Relaxed crystal structures

MnPd (P21/c), relaxed in r2SCAN:
{"group": "P2_1/c", "cell": {"a": 4.489, "b": 4.944, "c": 6.846, "beta": 128.17}, "sites": [["Mn", "4e", 0.1208, 0.1054, 0.3725], ["Pd", "4e", 0.3747, 0.6028, 0.6273]]}
